Relaxed structures from a DFT study of these cases:
- an O vacancy with added 2 H near the interface of amorphous HfO2 on amorphous In3GaZn2O8
- an O vacancy near the interface of amorphous HfO2 on amorphous In3GaZn2O8

They can include metastable forms and reference structures, such as a clean host or a free molecule. Learned potentials proposed many of the starting structures, and made any amorphous part.

A periodic cell (Ga10H2Hf40In30O159Zn20, charge +2), relaxed in r2SCAN:
261
Lattice="11 0 0 0 11 0 0 0 26.6804" pbc="T T T"
O 4.381 5.726 0.343
In 1.739 9.25 0.3
O 5.089 10.988 0.522
Ga 0.842 4.074 0.747
O 3.49 8.246 0.731
O 10.511 5.377 0.915
In 9.63 1.826 0.957
Zn 5.059 1.859 1.081
O 0.425 7.763 1.133
O 7.001 5.284 1.425
Zn 6.915 7.381 1.443
O 7.443 9.643 1.483
O 8.865 7.327 1.589
In 9.63 9.376 1.811
O 0.565 2.611 1.909
O 0.709 10.186 1.936
In 1.849 0.943 2.049
O 1.942 5.026 2.007
In 4.854 9.488 1.969
In 3.66 6.482 2.113
Zn 7.229 0.403 2.278
In 8.877 5.248 2.332
O 3.549 2.156 2.393
Ga 0.74 6.44 2.419
O 9.242 0.395 2.48
O 6.39 2.245 2.532
Zn 5.922 4.103 2.457
O 9.115 3.182 2.753
O 5.385 7.59 2.763
O 3.129 10.393 2.959
Zn 3.016 3.773 3.32
O 2.129 7.309 3.315
O 4.587 4.995 3.478
O 5.794 10.683 3.53
O 10.516 5.878 3.67
Zn 4.29 0.878 3.772
In 1.566 9.217 3.761
O 10.283 9.066 3.91
Zn 7.739 2.405 3.97
In 10.96 3.414 3.952
O 0.678 1.289 4.216
O 7.886 5.606 4.227
In 9.952 0.115 4.513
In 5.765 6.559 4.65
In 9.238 7.353 4.67
O 1.838 3.845 4.845
O 8.012 0.669 4.943
O 7.278 8.064 4.873
In 6.632 9.915 5.301
O 3.498 1.375 5.402
O 9.78 3.675 5.631
O 7.043 3.065 5.676
O 3.861 6.875 5.744
Ga 8.058 4.632 5.84
O 1.863 9.151 5.825
In 1.539 1.382 6.16
In 2.591 5.253 6.201
O 6.284 5.468 6.336
O 4.727 9.696 6.344
O 10.729 0.076 6.493
O 9.866 7.95 6.553
Ga 3.389 8.418 6.605
Ga 4.214 0.418 6.805
Zn 5.45 3.563 6.805
Zn 0.292 9.182 6.95
In 7.591 1.387 6.968
O 7.459 10.307 7.166
O 5.521 1.554 7.366
O 8.763 5.33 7.445
O 0.982 5.594 7.426
O 3.767 4.167 7.475
In 10.547 4.039 7.625
O 2.686 0.414 7.81
O 0.827 2.35 7.902
Ga 9.08 7.089 7.931
O 9.06 2.325 8.059
Zn 6.373 6.066 8.12
O 2.959 8.091 8.428
In 10.338 0.58 8.507
O 6.295 4.054 8.735
O 7.485 7.573 8.751
O 0.521 9.739 8.852
Zn 1.343 6.7 8.976
In 6.977 9.695 9.061
Zn 2.112 2.059 9.323
O 10.33 7.034 9.288
Zn 5.348 1.306 9.364
In 2.612 9.983 9.406
O 7.208 1.004 9.539
In 4.306 4.459 9.505
In 8.003 3.408 9.611
O 4.83 10.381 9.592
O 9.063 9.986 9.668
O 10.007 4.316 9.768
O 5.299 6.392 9.761
O 3.974 2.466 9.895
O 2.644 5.642 10.169
Ga 10.495 8.789 10.252
O 10.415 1.195 10.46
In 3.695 7.401 10.593
O 2.266 0.544 10.712
O 1.246 7.87 10.737
Ga 9.723 5.954 10.816
In 8.48 0.511 11.108
O 1.613 3.038 11.138
In 6.945 7.092 11.067
O 6.54 9.122 11.122
O 7.939 5.266 11.2
O 9.106 7.694 11.365
O 8.4 2.632 11.529
In 10.557 3.062 11.452
O 3.417 9.161 11.611
Ga 5.043 10.156 11.552
Zn 0.717 0.416 11.818
In 3.502 1.956 11.928
In 2.012 4.856 12.041
O 10.809 9.721 12.032
O 3.996 4.075 12.139
O 5.367 0.924 12.218
O 10.769 5.225 12.221
O 5.157 6.847 12.456
Zn 7.856 4.016 12.767
In 1.395 8.422 12.753
O 8.021 10.786 12.975
O 10.79 1.634 13.082
In 9.12 8.884 13.12
Ga 4.88 5.203 13.241
O 2.206 6.503 13.43
O 2.506 0.973 13.543
O 5.132 9.899 13.654
O 6.372 4.352 13.848
O 10.691 7.662 13.902
O 7.595 7.767 13.931
Zn 5.723 8.079 13.897
H 8.706 3.275 14.041
O 1.233 3.956 13.982
Hf 6.32 0.45 14.173
Zn 9.217 1.662 14.2
Hf 0.181 5.77 14.286
Zn 3.344 10.404 14.33
Hf 1.145 2.081 14.655
O 2.247 8.802 14.707
O 4.203 5.317 15.002
O 5.199 1.974 15.081
O 8.069 0.621 15.316
O 9.502 5.417 15.306
Zn 7.986 6.696 15.42
Hf 3.094 7.008 15.38
O 0.459 10.914 15.504
O 10.438 2.393 15.694
O 4.874 7.989 15.671
Hf 5.733 3.959 15.791
H 10.606 0.11 15.929
O 1.347 6.074 15.973
O 2.439 2.351 16.203
O 5.894 10.782 16.159
O 3.136 10.723 16.299
O 6.767 5.539 16.449
O 7.416 2.895 16.453
Hf 9.251 3.789 16.515
Hf 4.346 1.228 16.846
Hf 1.493 9.671 16.788
O 7.687 7.965 16.992
Hf 5.834 8.951 17.177
Hf 7.782 0.939 17.274
O 4.546 3.449 17.35
O 2.583 7.868 17.355
O 10.825 8.213 17.399
O 0.187 4.228 17.57
O 9.518 10.735 17.615
Hf 2.072 3.332 17.884
Hf 0.882 6.52 17.93
O 8.759 4.839 18.138
O 9.239 2.162 18.214
O 5.942 1.305 18.29
Hf 9.064 8.828 18.32
Hf 7.097 6.07 18.383
O 5.389 7.428 18.476
O 4.542 9.916 18.522
O 7.263 10.066 18.489
O 1.322 10.662 18.503
O 3.361 1.861 18.673
O 2.289 5.163 18.81
O 0.889 2.173 19.067
Hf 10.496 0.606 19.231
O 6.048 4.785 19.324
Hf 10.128 3.736 19.443
Hf 5.238 3.008 19.463
O 8.4 7.247 19.501
Hf 3.731 8.173 19.479
O 10.752 5.887 19.58
O 1.565 7.682 19.735
O 10.071 9.513 19.956
Hf 5.946 10.749 20.03
Hf 2.525 0.686 20.127
O 6.835 2.397 20.49
O 4.532 1.046 20.733
O 9.846 1.978 20.684
O 8.719 4.526 20.675
O 3.684 6.59 20.742
Hf 1.595 5.746 20.764
O 2.735 9.719 20.755
O 5.113 9.07 20.923
O 0.643 0.205 21.008
O 0.523 3.985 21.063
O 4.313 3.706 21.159
Hf 9.33 6.358 21.174
Hf 0.722 9.091 21.215
O 7.377 10.651 21.371
O 2.307 1.937 21.735
O 0.158 6.985 21.905
Hf 7.538 3.454 21.967
Hf 0.311 2.128 22.125
O 8.057 7.615 22.103
Hf 4.463 5.492 22.296
O 6.468 5.181 22.387
O 2.304 5.627 22.622
Hf 3.932 9.139 22.637
Hf 4.172 2.151 22.676
Hf 8.229 9.529 22.679
O 1.991 8.572 22.835
O 10.251 9.405 22.784
O 4.213 0.039 23.126
O 8.917 5.367 23.063
O 6.228 2.347 23.227
O 8.952 2.6 23.249
O 4.854 7.376 23.296
O 0.619 0.668 23.736
O 4.077 4.033 23.657
O 0.475 3.249 23.828
Hf 7.299 6.58 23.819
Hf 1.379 6.889 23.889
O 7.306 8.641 24.278
O 8.644 10.918 24.252
Hf 9.759 4.201 24.547
O 3.232 1.83 24.575
Hf 7.548 1.692 24.672
Hf 10.528 10.241 24.713
O 6.153 0.185 24.925
O 10.959 5.904 24.925
O 3.78 9.192 24.862
O 5.781 5.78 24.993
O 2.83 6.308 25.093
Hf 4.144 0.115 25.284
Hf 1.199 1.879 25.294
O 0.612 8.502 25.256
O 8.059 3.505 25.456
O 8.435 6.238 25.491
Hf 3.878 4.3 25.628
Hf 4.523 7.373 25.611
Hf 7.3 9.888 26.094
O 10.862 0.548 26.216
O 10.61 3.108 26.194
O 9.307 9.138 26.223
O 2.182 3.502 26.297
Zn 6.78 4.663 26.303
O 5.315 3.128 26.356
Hf 10.044 7.104 26.374
O 2.4 0.298 26.522
O 7.944 0.961 26.637
O 6.069 8.279 26.571

A periodic cell (Ga10H2Hf40In30O159Zn20, charge +3, net moment 1 μB), relaxed in r2SCAN:
261
Lattice="11 0 0 0 11 0 0 0 26.6804" pbc="T T T"
O 4.377 5.725 0.347
In 1.742 9.253 0.3
O 5.097 10.982 0.52
Ga 0.843 4.077 0.747
O 3.491 8.246 0.738
O 10.516 5.382 0.909
In 9.63 1.826 0.95
Zn 5.062 1.857 1.073
O 0.424 7.768 1.134
O 6.998 5.282 1.423
Zn 6.915 7.378 1.441
O 7.446 9.642 1.484
O 8.866 7.328 1.586
In 9.635 9.379 1.806
O 0.566 2.612 1.903
O 0.715 10.189 1.938
O 1.942 5.022 2.016
In 4.859 9.488 1.974
In 1.854 0.947 2.05
In 3.663 6.481 2.12
Zn 7.231 0.399 2.277
In 8.879 5.252 2.321
O 3.554 2.159 2.391
Ga 0.742 6.443 2.417
O 9.247 0.397 2.475
O 6.387 2.24 2.527
Zn 5.919 4.1 2.458
O 9.119 3.187 2.739
O 5.392 7.59 2.77
O 3.14 10.398 2.961
Zn 3.018 3.772 3.322
O 2.13 7.306 3.322
O 4.588 4.995 3.485
O 5.805 10.678 3.541
O 10.521 5.872 3.669
Zn 4.307 0.886 3.763
In 1.577 9.219 3.756
Zn 7.752 2.401 3.942
In 10.965 3.422 3.936
O 10.291 9.067 3.906
O 0.699 1.293 4.202
O 7.891 5.62 4.215
In 9.975 0.12 4.498
In 5.773 6.561 4.649
In 9.248 7.357 4.665
O 8.03 0.664 4.931
O 1.843 3.82 4.861
O 7.287 8.06 4.921
In 6.651 9.919 5.312
O 3.531 1.39 5.403
O 7.04 3.072 5.637
O 9.777 3.66 5.616
Ga 8.065 4.635 5.815
O 3.87 6.872 5.751
O 1.886 9.164 5.822
In 1.566 1.422 6.139
In 2.599 5.249 6.195
O 6.289 5.456 6.329
O 4.751 9.701 6.366
O 10.757 0.092 6.48
O 9.885 7.971 6.546
Ga 3.406 8.423 6.595
Ga 4.241 0.431 6.802
Zn 5.457 3.57 6.787
In 7.616 1.423 6.916
Zn 0.311 9.202 6.936
O 7.465 10.354 7.192
O 5.552 1.564 7.375
O 8.78 5.343 7.413
O 0.985 5.582 7.42
O 3.77 4.151 7.47
In 10.539 4.033 7.614
O 2.715 0.44 7.814
O 0.838 2.355 7.901
Ga 9.102 7.091 7.908
O 9.074 2.326 8.038
Zn 6.416 6.046 8.114
O 2.97 8.105 8.425
In 10.352 0.6 8.484
O 6.322 4.067 8.739
O 7.506 7.566 8.742
O 0.522 9.752 8.855
Zn 1.348 6.688 8.96
In 6.982 9.653 9.045
Zn 2.152 2.076 9.294
O 10.34 7.022 9.28
Zn 5.374 1.317 9.355
In 2.633 9.995 9.384
In 4.335 4.466 9.486
In 7.996 3.335 9.644
O 4.901 10.393 9.587
O 7.243 1.198 9.653
O 5.309 6.416 9.743
O 9.046 9.994 9.659
O 9.977 4.282 9.775
O 3.998 2.476 9.902
O 2.66 5.633 10.15
Ga 10.496 8.779 10.226
O 10.392 1.208 10.447
In 3.686 7.409 10.556
O 2.295 0.551 10.696
O 1.262 7.86 10.725
Ga 9.71 5.924 10.792
In 8.496 0.478 11.126
O 1.636 3.041 11.138
In 6.933 7.093 11.058
O 6.598 9.153 11.149
O 7.907 5.249 11.189
O 9.094 7.661 11.337
In 10.594 3.054 11.474
O 3.441 9.174 11.574
Ga 5.07 10.16 11.552
Zn 0.729 0.379 11.74
O 8.464 2.636 11.679
In 3.521 1.962 11.927
In 2.039 4.867 12.024
O 10.794 9.698 12.005
O 4.023 4.078 12.149
O 5.392 0.928 12.236
O 10.772 5.218 12.206
O 5.163 6.854 12.448
Zn 7.832 4.056 12.747
In 1.392 8.41 12.735
O 8.124 10.793 13.034
O 10.851 1.547 13.055
In 9.112 8.813 13.095
Ga 4.905 5.214 13.24
O 2.199 6.501 13.424
O 2.538 1.007 13.563
O 5.13 9.904 13.648
H 8.826 3.322 13.921
O 6.418 4.381 13.874
O 10.689 7.643 13.891
O 7.578 7.735 13.921
Zn 5.711 8.082 13.9
O 1.246 3.958 13.952
Hf 6.278 0.471 14.208
Zn 9.432 1.032 14.211
Hf 0.163 5.754 14.273
Zn 3.335 10.404 14.33
Hf 1.157 2.109 14.633
O 2.221 8.812 14.686
O 4.204 5.319 14.988
O 5.17 1.989 15.086
O 9.447 5.366 15.235
O 8.015 0.569 15.365
Zn 7.953 6.682 15.431
Hf 3.07 7.011 15.367
O 10.307 2.432 15.483
O 0.331 10.918 15.539
O 4.847 7.991 15.663
Hf 5.7 3.97 15.818
O 1.318 6.07 15.962
H 10.585 0.11 16.147
O 2.385 2.35 16.218
O 5.809 10.783 16.152
O 3.08 10.741 16.286
O 7.402 2.897 16.419
Hf 9.231 3.783 16.527
O 6.727 5.548 16.466
Hf 1.463 9.671 16.789
Hf 4.311 1.221 16.86
O 7.668 7.97 16.986
Hf 5.811 8.952 17.175
Hf 7.761 0.955 17.309
O 2.55 7.879 17.329
O 4.51 3.449 17.354
O 10.797 8.218 17.393
O 0.164 4.178 17.541
O 9.504 10.753 17.626
Hf 2.059 3.332 17.906
Hf 0.87 6.538 17.928
O 8.75 4.872 18.123
O 9.237 2.18 18.183
O 5.924 1.315 18.288
Hf 9.043 8.834 18.323
Hf 7.079 6.081 18.397
O 5.368 7.438 18.475
O 4.52 9.926 18.515
O 7.241 10.078 18.474
O 1.299 10.662 18.498
O 3.345 1.85 18.677
O 2.264 5.17 18.798
O 0.88 2.17 19.085
Hf 10.485 0.604 19.256
O 6.026 4.786 19.315
Hf 10.118 3.747 19.447
Hf 5.223 3.01 19.48
O 8.384 7.263 19.506
Hf 3.717 8.182 19.493
O 10.742 5.887 19.564
O 1.555 7.688 19.722
O 10.058 9.519 19.953
Hf 5.925 10.746 20.037
Hf 2.51 0.691 20.143
O 6.83 2.409 20.487
O 4.521 1.05 20.737
O 9.826 1.99 20.676
O 8.695 4.537 20.655
O 3.669 6.589 20.737
Hf 1.583 5.753 20.764
O 2.717 9.724 20.758
O 5.093 9.071 20.921
O 0.624 0.207 21.017
O 0.505 3.995 21.059
O 4.294 3.71 21.161
Hf 9.318 6.362 21.178
Hf 0.707 9.091 21.224
O 7.368 10.644 21.358
O 2.292 1.941 21.743
O 0.149 6.99 21.891
Hf 7.535 3.462 21.973
Hf 0.292 2.134 22.136
O 8.05 7.616 22.106
Hf 4.452 5.498 22.302
O 6.457 5.185 22.385
O 2.292 5.63 22.621
Hf 4.163 2.156 22.686
Hf 3.918 9.142 22.651
Hf 8.218 9.532 22.682
O 1.978 8.574 22.836
O 10.241 9.403 22.784
O 4.203 0.042 23.128
O 8.907 5.358 23.051
O 6.224 2.351 23.22
O 8.957 2.6 23.243
O 4.84 7.379 23.294
O 0.607 0.674 23.735
O 4.071 4.038 23.659
O 0.476 3.257 23.827
Hf 7.293 6.581 23.823
Hf 1.378 6.89 23.898
O 8.64 10.921 24.247
O 7.295 8.642 24.278
Hf 9.756 4.206 24.549
O 3.23 1.833 24.578
Hf 7.544 1.692 24.671
Hf 10.522 10.242 24.716
O 6.149 0.188 24.92
O 10.953 5.907 24.919
O 3.772 9.193 24.865
O 5.775 5.784 24.995
O 2.826 6.308 25.096
Hf 4.141 0.118 25.288
Hf 1.197 1.881 25.296
O 0.609 8.503 25.257
O 8.053 3.508 25.446
O 8.436 6.236 25.483
Hf 3.876 4.3 25.632
Hf 4.519 7.375 25.621
Hf 7.293 9.891 26.097
O 10.862 0.546 26.217
O 10.606 3.109 26.19
O 9.302 9.141 26.219
O 5.315 3.125 26.35
O 2.179 3.504 26.296
Zn 6.775 4.66 26.303
Hf 10.043 7.109 26.372
O 2.401 0.302 26.523
O 7.942 0.962 26.633
O 6.068 8.279 26.574

A periodic cell (Ga10H2Hf40In30O159Zn20, charge +3, net moment 1 μB), relaxed in r2SCAN:
261
Lattice="11 0 0 0 11 0 0 0 26.6804" pbc="T T T"
In 1.749 9.256 0.305
O 4.384 5.728 0.351
O 5.103 10.987 0.525
O 3.498 8.248 0.742
Ga 0.851 4.08 0.75
O 10.523 5.384 0.913
In 9.638 1.829 0.955
Zn 5.068 1.861 1.08
O 0.433 7.769 1.138
O 7.005 5.286 1.428
Zn 6.923 7.382 1.445
O 7.454 9.643 1.488
O 8.874 7.331 1.59
In 9.642 9.38 1.811
O 0.574 2.615 1.906
O 0.722 10.19 1.944
O 1.949 5.025 2.021
In 4.866 9.491 1.978
In 1.861 0.949 2.055
In 3.671 6.484 2.124
Zn 7.238 0.403 2.276
In 8.886 5.254 2.325
O 3.561 2.161 2.397
Ga 0.751 6.447 2.421
O 9.254 0.399 2.479
O 6.394 2.243 2.533
Zn 5.929 4.104 2.464
O 9.126 3.188 2.741
O 5.399 7.593 2.774
O 3.147 10.4 2.966
Zn 3.026 3.775 3.327
O 2.139 7.308 3.328
O 4.595 4.998 3.49
O 5.812 10.681 3.542
O 10.528 5.876 3.671
Zn 4.315 0.888 3.769
In 1.586 9.22 3.762
Zn 7.76 2.402 3.948
In 10.975 3.425 3.935
O 10.299 9.069 3.912
O 0.706 1.296 4.204
O 7.898 5.622 4.218
In 9.982 0.122 4.501
In 5.78 6.565 4.652
In 9.255 7.359 4.67
O 8.037 0.664 4.937
O 1.851 3.824 4.866
O 7.295 8.063 4.921
In 6.655 9.921 5.312
O 3.539 1.385 5.41
O 7.05 3.073 5.645
O 9.79 3.673 5.612
Ga 8.072 4.636 5.819
O 3.88 6.876 5.759
O 1.893 9.162 5.829
In 1.575 1.421 6.139
In 2.607 5.256 6.198
O 6.297 5.459 6.331
O 4.759 9.701 6.373
O 10.77 0.088 6.479
O 9.892 7.961 6.555
Ga 3.412 8.425 6.607
Ga 4.248 0.429 6.813
Zn 5.463 3.571 6.79
In 7.62 1.416 6.924
Zn 0.317 9.195 6.94
O 7.469 10.347 7.194
O 5.556 1.568 7.377
O 8.786 5.333 7.423
O 0.998 5.594 7.43
O 3.774 4.155 7.473
In 10.559 4.04 7.602
O 2.72 0.439 7.823
O 0.853 2.361 7.899
Ga 9.109 7.083 7.918
O 9.098 2.327 8.016
Zn 6.409 6.054 8.115
O 2.978 8.109 8.436
In 10.37 0.601 8.48
O 6.321 4.072 8.734
O 7.51 7.559 8.745
O 0.526 9.75 8.858
Zn 1.351 6.689 8.981
In 6.98 9.64 9.043
Zn 2.173 2.07 9.285
O 10.339 7.022 9.299
Zn 5.389 1.329 9.36
In 2.635 9.995 9.401
In 4.333 4.472 9.488
O 7.262 1.218 9.629
In 8.018 3.351 9.596
O 4.912 10.407 9.585
O 9.047 9.987 9.657
O 9.983 4.296 9.767
O 5.313 6.416 9.753
O 4.009 2.482 9.91
O 2.667 5.64 10.171
Ga 10.498 8.78 10.231
O 10.401 1.211 10.44
In 3.695 7.416 10.573
O 2.282 0.56 10.699
O 1.265 7.87 10.736
Ga 9.698 5.921 10.816
In 8.501 0.477 11.106
O 1.663 3.053 11.133
In 6.933 7.087 11.077
O 6.593 9.148 11.145
O 7.888 5.225 11.206
In 10.626 3.068 11.447
O 9.081 7.653 11.357
O 8.506 2.652 11.631
O 3.445 9.194 11.566
Ga 5.078 10.175 11.552
Zn 0.722 0.387 11.765
In 3.516 1.963 11.933
In 2.054 4.866 12.048
O 10.787 9.701 12.01
O 5.4 0.95 12.225
O 4.046 4.079 12.176
O 10.782 5.214 12.203
O 5.143 6.883 12.454
Zn 7.642 3.911 12.671
In 1.378 8.404 12.749
O 10.815 1.582 13.048
O 8.106 10.803 13.009
In 9.109 8.833 13.11
Ga 4.884 5.253 13.263
O 2.203 6.5 13.433
O 2.505 0.998 13.551
O 5.131 9.936 13.644
H 7.88 2.473 13.762
O 6.451 4.514 13.902
O 10.676 7.632 13.897
O 7.57 7.766 13.939
Zn 5.706 8.115 13.901
O 1.236 3.949 13.963
Zn 9.282 1.252 14.148
Hf 6.303 0.492 14.208
Hf 0.146 5.735 14.276
Zn 3.331 10.413 14.33
Hf 1.127 2.087 14.651
O 2.223 8.814 14.688
O 4.198 5.321 15.011
O 5.175 2.007 15.079
O 9.406 5.293 15.17
O 8.045 0.492 15.385
Zn 7.932 6.648 15.404
Hf 3.061 7.02 15.379
O 10.281 2.43 15.48
O 0.397 10.953 15.544
O 4.844 7.999 15.663
Hf 5.7 3.973 15.829
O 1.3 6.079 15.965
H 10.582 0.129 16.052
O 2.388 2.357 16.214
O 5.818 10.796 16.154
O 3.094 10.741 16.292
O 7.409 2.878 16.405
Hf 9.233 3.777 16.543
O 6.729 5.542 16.485
Hf 1.468 9.685 16.803
Hf 4.321 1.225 16.86
O 7.675 7.96 16.991
Hf 5.821 8.953 17.172
Hf 7.773 0.944 17.316
O 2.555 7.879 17.333
O 4.522 3.453 17.361
O 10.807 8.226 17.397
O 0.166 4.174 17.543
O 9.517 10.751 17.642
Hf 2.062 3.331 17.906
Hf 0.876 6.544 17.934
O 8.76 4.883 18.129
O 9.236 2.182 18.196
O 5.932 1.317 18.294
Hf 9.049 8.834 18.324
Hf 7.087 6.088 18.408
O 5.375 7.443 18.475
O 4.53 9.926 18.517
O 7.248 10.078 18.474
O 1.312 10.665 18.515
O 3.352 1.851 18.676
O 2.268 5.17 18.798
O 0.885 2.172 19.09
Hf 10.491 0.605 19.265
O 6.034 4.789 19.325
Hf 5.233 3.012 19.487
Hf 10.127 3.749 19.455
O 8.392 7.268 19.516
Hf 3.727 8.186 19.497
O 10.751 5.89 19.569
O 1.565 7.691 19.728
O 10.068 9.517 19.96
Hf 5.931 10.747 20.038
Hf 2.518 0.695 20.148
O 6.838 2.412 20.495
O 4.53 1.053 20.74
O 9.834 1.993 20.686
O 8.704 4.54 20.66
O 3.679 6.588 20.737
Hf 1.593 5.755 20.767
O 2.727 9.728 20.764
O 5.101 9.072 20.925
O 0.633 0.21 21.025
O 0.514 3.998 21.065
O 4.301 3.711 21.166
Hf 9.327 6.365 21.184
Hf 0.715 9.094 21.228
O 7.377 10.644 21.357
O 2.301 1.944 21.748
O 0.159 6.992 21.896
Hf 7.545 3.466 21.98
Hf 0.301 2.137 22.142
O 8.059 7.619 22.113
Hf 4.461 5.501 22.306
O 6.466 5.187 22.391
O 2.302 5.633 22.624
Hf 4.172 2.159 22.691
Hf 3.926 9.145 22.655
Hf 8.226 9.536 22.686
O 1.987 8.577 22.842
O 10.248 9.405 22.79
O 4.213 0.046 23.133
O 8.915 5.36 23.056
O 6.232 2.355 23.227
O 8.965 2.603 23.251
O 4.847 7.382 23.297
O 0.616 0.677 23.742
O 4.079 4.041 23.663
O 0.484 3.26 23.833
Hf 7.301 6.584 23.828
Hf 1.386 6.892 23.901
O 7.302 8.646 24.282
O 8.647 10.923 24.252
O 3.238 1.837 24.583
Hf 9.764 4.208 24.556
Hf 7.551 1.695 24.677
Hf 10.53 10.245 24.721
O 6.157 0.191 24.926
O 10.961 5.91 24.924
O 3.78 9.196 24.87
O 5.783 5.788 25
O 2.834 6.311 25.101
Hf 4.149 0.121 25.293
Hf 1.204 1.884 25.302
O 0.617 8.506 25.262
O 8.061 3.511 25.455
O 8.444 6.239 25.488
Hf 3.884 4.303 25.636
Hf 4.526 7.378 25.624
Hf 7.301 9.892 26.1
O 10.869 0.549 26.223
O 10.614 3.111 26.195
O 9.31 9.143 26.223
O 2.187 3.507 26.301
Zn 6.782 4.664 26.309
O 5.323 3.128 26.355
Hf 10.052 7.112 26.376
O 2.408 0.305 26.529
O 7.949 0.964 26.64
O 6.074 8.282 26.578
